Relaxed structures: P-4m2 AlInP2(100) [zincblende (110)] on R-3c AlF3(10-14)

3 cells of AlInP2(100) on 2 of AlF3(10-14), with [011] along [20-2-1]; the film is strained by −0.4% and −2.3% in the plane and +1.1% along its normal. The learned potential PET-MAD placed the film on the substrate, for up to three pairs of terminations. DFT then relaxed up to 6 Å on each side of the interface, with the rest of the substrate held and the rest of the film rigid, and the same atoms of each slab alone.

The strained slab of P-4m2 AlInP2(100) [zincblende (110)] alone (15 Al, 15 In and 30 P atoms), relaxed in r2SCAN+rVV10:
60
Lattice="0 6.9255 0 -9.5902 0 0 0 0 32" pbc="T T F"
P -2.586 1.631 6.7
P -5.783 3.94 6.701
P -8.979 6.249 6.701
Al -0.386 1.319 7.39
Al -3.583 3.627 7.39
Al -6.779 5.936 7.39
In -3.343 0.487 8.86
In -6.54 2.796 8.86
In -0.146 5.104 8.859
P -5.845 0.374 9.038
P -9.042 2.682 9.037
P -2.647 4.991 9.037
Al -0.181 1.613 11.029
P -2.536 1.703 10.969
Al -3.378 3.921 11.029
P -5.733 4.012 10.97
Al -6.575 6.23 11.029
P -8.93 6.32 10.969
P -5.86 0.357 13.019
In -3.357 0.469 13.02
P -9.056 2.666 13.019
In -6.553 2.778 13.02
P -2.663 4.974 13.019
In -0.16 5.086 13.02
Al -0.166 1.625 15.04
P -2.514 1.721 15.04
Al -3.363 3.934 15.04
P -5.711 4.029 15.04
Al -6.56 6.242 15.04
P -8.908 6.338 15.04
P -5.86 0.357 17.061
In -3.357 0.469 17.061
P -9.056 2.666 17.061
In -6.553 2.778 17.061
P -2.663 4.974 17.061
In -0.16 5.086 17.061
Al -0.166 1.625 19.082
P -2.514 1.721 19.082
Al -3.363 3.934 19.082
P -5.711 4.029 19.082
Al -6.56 6.242 19.082
P -8.908 6.338 19.082
P -5.867 0.322 21.118
In -3.356 0.444 21.068
P -9.064 2.631 21.118
In -6.553 2.753 21.068
P -2.67 4.939 21.118
In -0.16 5.061 21.068
P -2.529 1.701 23.12
P -5.725 4.009 23.12
P -8.922 6.318 23.12
Al -0.178 1.606 23.181
Al -3.375 3.914 23.181
Al -6.572 6.223 23.181
In -3.586 0.113 24.711
In -6.783 2.421 24.711
In -0.39 4.73 24.711
P -5.973 0.172 25.3
P -9.169 2.481 25.3
P -2.776 4.789 25.3

The interface (47 Al, 96 F, 15 In and 30 P atoms), relaxed in r2SCAN+rVV10:
188
Lattice="0 6.9255 0 -9.5902 0 0 0 0 53.76" pbc="T T F"
F -7.52 1.108 6.933
F -2.725 1.108 6.933
F -6.388 4.782 7.169
F -1.593 4.782 7.169
Al -7.21 1 8.543
Al -2.415 1 8.543
Al -7.179 4.502 8.6
Al -2.384 4.502 8.6
F -6.757 2.754 8.663
F -1.961 2.754 8.663
F -7.77 6.205 8.683
F -2.975 6.205 8.683
F -5.715 0.606 9.438
F -0.92 0.606 9.438
F -8.711 4.073 9.437
F -3.915 4.073 9.437
F -8.21 1.327 9.99
F -3.415 1.327 9.99
F -6.23 4.785 10.069
F -1.435 4.785 10.069
Al -4.813 0.862 11.003
Al -0.018 0.862 11.003
F -5.307 2.594 11.021
F -0.512 2.594 11.021
Al -9.578 4.321 11.013
Al -4.783 4.321 11.013
F -9.1 6.06 11.035
F -4.305 6.06 11.035
F -6.276 0.455 11.97
F -1.481 0.455 11.97
F -8.109 3.909 11.972
F -3.314 3.909 11.972
F -8.633 1.135 12.5
F -3.838 1.135 12.5
F -5.738 4.587 12.526
F -0.943 4.587 12.526
Al -7.193 0.713 13.506
Al -2.398 0.713 13.506
F -6.708 2.445 13.506
F -1.913 2.445 13.506
Al -7.193 4.176 13.506
Al -2.398 4.176 13.506
F -7.677 5.907 13.506
F -2.882 5.907 13.506
F -5.752 0.306 14.501
F -0.957 0.306 14.501
F -8.634 3.769 14.501
F -3.839 3.769 14.501
F -8.149 0.977 15.005
F -3.354 0.977 15.005
F -6.236 4.44 15.005
F -1.441 4.44 15.005
Al -4.795 0.571 16
Al 0 0.571 16
F -5.28 2.302 16
F -0.484 2.302 16
Al -4.795 4.033 16
Al 0 4.033 16
F -9.106 5.765 16
F -4.311 5.765 16
F -6.236 0.164 16.996
F -1.441 0.164 16.996
F -8.149 3.627 16.996
F -3.354 3.627 16.996
F -8.634 0.835 17.5
F -3.839 0.835 17.5
F -5.752 4.298 17.5
F -0.957 4.298 17.5
Al -7.193 0.428 18.495
Al -2.398 0.428 18.495
F -6.708 2.159 18.495
F -1.913 2.159 18.495
Al -7.193 3.891 18.495
Al -2.398 3.891 18.495
F -7.677 5.622 18.495
F -2.882 5.622 18.495
F -5.752 0.021 19.49
F -0.957 0.021 19.49
F -8.634 3.484 19.49
F -3.839 3.484 19.49
F -8.149 0.692 19.994
F -3.354 0.692 19.994
F -6.236 4.155 19.994
F -1.441 4.155 19.994
Al -4.795 0.285 20.989
Al 0 0.285 20.989
F -5.28 2.017 20.989
F -0.484 2.017 20.989
Al -4.795 3.748 20.989
Al 0 3.748 20.989
F -9.106 5.479 20.989
F -4.311 5.479 20.989
F -3.331 3.338 21.916
F -8.167 3.327 22.037
F -6.232 6.803 22.007
F -1.441 6.803 21.967
F -8.656 0.544 22.502
F -3.839 0.565 22.496
F -5.753 4.006 22.505
F -0.969 4.011 22.489
F -2.899 5.351 23.42
Al -7.228 0.123 23.494
Al -2.368 0.154 23.461
F -6.729 1.843 23.5
F -1.907 1.892 23.469
Al -7.167 3.599 23.546
Al -2.455 3.603 23.45
F -7.704 5.327 23.482
F -3.938 3.104 24.301
F -5.827 6.432 24.498
F -0.943 6.804 24.497
F -8.622 3.38 24.59
F -3.324 0.292 24.981
F -8.133 0.456 25.023
F -1.553 3.993 24.966
F -6.217 3.71 25.084
F -5.359 1.416 25.847
Al -4.729 6.695 25.833
F -0.412 1.999 25.943
F -4.272 4.979 25.884
Al -0.023 0.258 26.047
Al -4.664 3.118 26.003
Al -0.141 3.717 25.954
F -9.339 5.415 26.044
F -3.172 2.545 26.58
F -1.605 0.286 26.956
F -8.644 3.537 27.334
F -4.871 6.541 27.575
P -8.547 0.493 28.31
P -5.545 3.193 28.303
P -2.086 4.827 28.39
Al -1.275 0.07 28.738
Al -7.81 2.704 28.69
Al -4.372 5.176 28.794
In -4.625 1.78 30.295
In -7.765 6.168 30.412
P -2.141 1.395 30.494
In -1.425 3.804 30.541
P -8.514 3.779 30.624
P -5.272 6.266 30.638
Al -1.412 0.414 32.536
P -8.63 0.512 32.473
P -5.397 2.867 32.482
P -2.232 5.121 32.541
Al -7.751 2.724 32.575
Al -4.574 5.089 32.57
P -2.093 1.482 34.555
In -4.596 1.594 34.556
P -8.486 3.791 34.555
In -1.399 3.903 34.556
P -5.289 6.099 34.555
In -7.793 6.211 34.556
Al -1.393 0.442 36.576
P -8.635 0.537 36.576
Al -7.786 2.75 36.576
P -5.438 2.846 36.576
Al -4.589 5.059 36.576
P -2.241 5.154 36.576
P -2.093 1.482 38.597
In -4.596 1.594 38.597
P -8.486 3.791 38.597
In -1.399 3.903 38.597
P -5.289 6.099 38.597
In -7.793 6.211 38.597
Al -1.393 0.442 40.618
P -8.635 0.537 40.618
Al -7.786 2.75 40.618
P -5.438 2.846 40.618
Al -4.589 5.059 40.618
P -2.241 5.154 40.618
In -4.596 1.569 42.604
In -1.399 3.877 42.604
In -7.793 6.186 42.604
P -2.086 1.447 42.654
P -8.479 3.756 42.654
P -5.282 6.064 42.654
Al -1.38 0.422 44.717
P -8.62 0.517 44.656
Al -7.774 2.731 44.717
P -5.424 2.826 44.656
Al -4.577 5.039 44.717
P -2.227 5.134 44.656
In -4.366 1.238 46.247
In -1.169 3.546 46.247
In -7.563 5.855 46.247
P -1.98 1.297 46.836
P -8.373 3.606 46.836
P -5.176 5.914 46.836

The interface (47 Al, 96 F, 15 In and 30 P atoms), relaxed in r2SCAN+rVV10:
188
Lattice="0 6.9255 0 -9.5902 0 0 0 0 53.76" pbc="T T F"
F -6.757 4.646 6.912
F -1.962 4.646 6.912
F -7.797 1.227 6.976
F -3.002 1.227 6.976
Al -7.208 1.037 8.498
Al -2.413 1.037 8.498
Al -7.195 4.486 8.484
Al -2.4 4.486 8.484
F -6.684 2.761 8.617
F -1.889 2.761 8.617
F -7.676 6.227 8.619
F -2.881 6.227 8.619
F -5.688 0.613 9.348
F -0.893 0.613 9.348
F -8.696 4.066 9.348
F -3.901 4.066 9.348
F -6.202 4.793 9.931
F -1.407 4.793 9.931
F -8.18 1.341 9.956
F -3.385 1.341 9.956
Al -4.807 0.867 10.918
Al -0.012 0.867 10.918
F -5.296 2.601 10.948
F -0.501 2.601 10.948
Al -9.583 4.33 10.911
Al -4.788 4.33 10.911
F -9.085 6.068 10.935
F -4.29 6.068 10.935
F -6.263 0.432 11.881
F -1.468 0.432 11.881
F -8.129 3.917 11.889
F -3.334 3.917 11.889
F -8.654 1.127 12.431
F -3.858 1.127 12.431
F -5.746 4.591 12.42
F -0.951 4.591 12.42
Al -7.193 0.713 13.409
Al -2.398 0.713 13.409
F -6.708 2.445 13.409
F -1.913 2.445 13.409
Al -7.193 4.176 13.409
Al -2.398 4.176 13.409
F -7.677 5.907 13.409
F -2.882 5.907 13.409
F -5.752 0.306 14.404
F -0.957 0.306 14.404
F -8.634 3.769 14.404
F -3.839 3.769 14.404
F -8.149 0.977 14.908
F -3.354 0.977 14.908
F -6.236 4.44 14.908
F -1.441 4.44 14.908
Al -4.795 0.571 15.903
Al 0 0.571 15.903
F -5.28 2.302 15.903
F -0.484 2.302 15.903
Al -4.795 4.033 15.903
Al 0 4.033 15.903
F -9.106 5.765 15.903
F -4.311 5.765 15.903
F -6.236 0.164 16.899
F -1.441 0.164 16.899
F -8.149 3.627 16.899
F -3.354 3.627 16.899
F -8.634 0.835 17.403
F -3.839 0.835 17.403
F -5.752 4.298 17.403
F -0.957 4.298 17.403
Al -7.193 0.428 18.398
Al -2.398 0.428 18.398
F -6.708 2.159 18.398
F -1.913 2.159 18.398
Al -7.193 3.891 18.398
Al -2.398 3.891 18.398
F -7.677 5.622 18.398
F -2.882 5.622 18.398
F -5.752 0.021 19.393
F -0.957 0.021 19.393
F -8.634 3.484 19.393
F -3.839 3.484 19.393
F -8.149 0.692 19.897
F -3.354 0.692 19.897
F -6.236 4.155 19.897
F -1.441 4.155 19.897
Al -4.795 0.285 20.892
Al 0 0.285 20.892
F -5.28 2.017 20.892
F -0.484 2.017 20.892
Al -4.795 3.748 20.892
Al 0 3.748 20.892
F -9.106 5.479 20.892
F -4.311 5.479 20.892
F -8.189 3.33 21.916
F -6.207 6.79 21.911
F -3.425 3.364 22.005
F -1.383 6.808 21.983
F -8.609 0.594 22.339
F -5.796 4.062 22.299
F -3.811 0.53 22.412
F -1.001 4.024 22.407
F -6.673 1.894 23.325
F -7.71 5.352 23.334
Al -7.217 0.169 23.356
F -1.892 1.909 23.406
Al -7.155 3.63 23.352
Al -2.357 0.187 23.466
Al -2.439 3.637 23.49
F -2.848 5.395 23.494
F -8.461 3.1 24.492
F -5.865 6.819 24.515
F -3.737 3.378 24.698
F -6.088 4.035 24.664
F -1.062 6.674 24.667
F -8.256 0.397 24.751
F -3.353 0.672 24.919
F -1.365 3.764 24.935
Al -4.789 0.335 25.828
F -9.088 5.047 25.803
F -5.369 2.005 25.901
Al -9.532 3.363 25.855
F -4.332 5.564 25.877
Al -9.406 6.803 26.04
F -0.195 1.649 26.055
Al -5.019 3.884 26.111
F -6.369 4.446 26.994
F -7.831 6.602 26.994
F -0.599 3.509 27.466
F -4.569 0.451 27.562
P -3.838 3.709 28.276
P -0.896 6.502 28.285
P -7.318 2.044 28.454
Al -1.599 4.29 28.731
Al -5.042 1.739 28.843
Al -8.143 6.817 28.766
In -4.803 5.135 30.278
In -1.663 0.796 30.425
P -7.293 5.499 30.523
In -8.014 3.098 30.565
P -4.143 0.646 30.675
P -0.931 3.187 30.664
P -4.046 4.064 32.488
P -0.801 6.432 32.479
P -7.199 1.794 32.567
Al -4.854 1.836 32.594
Al -1.695 4.226 32.615
Al -8.019 6.5 32.558
In -1.634 0.715 34.579
P -4.138 0.827 34.579
In -8.028 3.023 34.579
P -0.941 3.135 34.579
In -4.831 5.332 34.579
P -7.334 5.444 34.579
P -7.186 1.772 36.6
Al -4.838 1.867 36.6
P -3.989 4.08 36.6
Al -1.641 4.176 36.6
P -0.792 6.389 36.6
Al -8.034 6.484 36.6
In -1.634 0.715 38.621
P -4.138 0.827 38.62
In -8.028 3.023 38.621
P -0.941 3.135 38.62
In -4.831 5.332 38.621
P -7.334 5.444 38.62
P -7.186 1.772 40.641
Al -4.838 1.867 40.642
P -3.989 4.08 40.641
Al -1.641 4.176 40.642
P -0.792 6.389 40.641
Al -8.034 6.484 40.642
In -1.634 0.74 42.628
In -8.028 3.048 42.628
In -4.831 5.357 42.628
P -4.145 0.862 42.678
P -0.948 3.17 42.678
P -7.341 5.479 42.678
P -7.2 1.792 44.68
Al -4.85 1.887 44.741
P -4.003 4.1 44.68
Al -1.653 4.195 44.741
P -0.806 6.409 44.68
Al -8.047 6.503 44.741
In -1.864 1.071 46.271
In -8.258 3.38 46.271
In -5.061 5.688 46.271
P -4.251 1.012 46.859
P -1.054 3.32 46.859
P -7.447 5.628 46.859
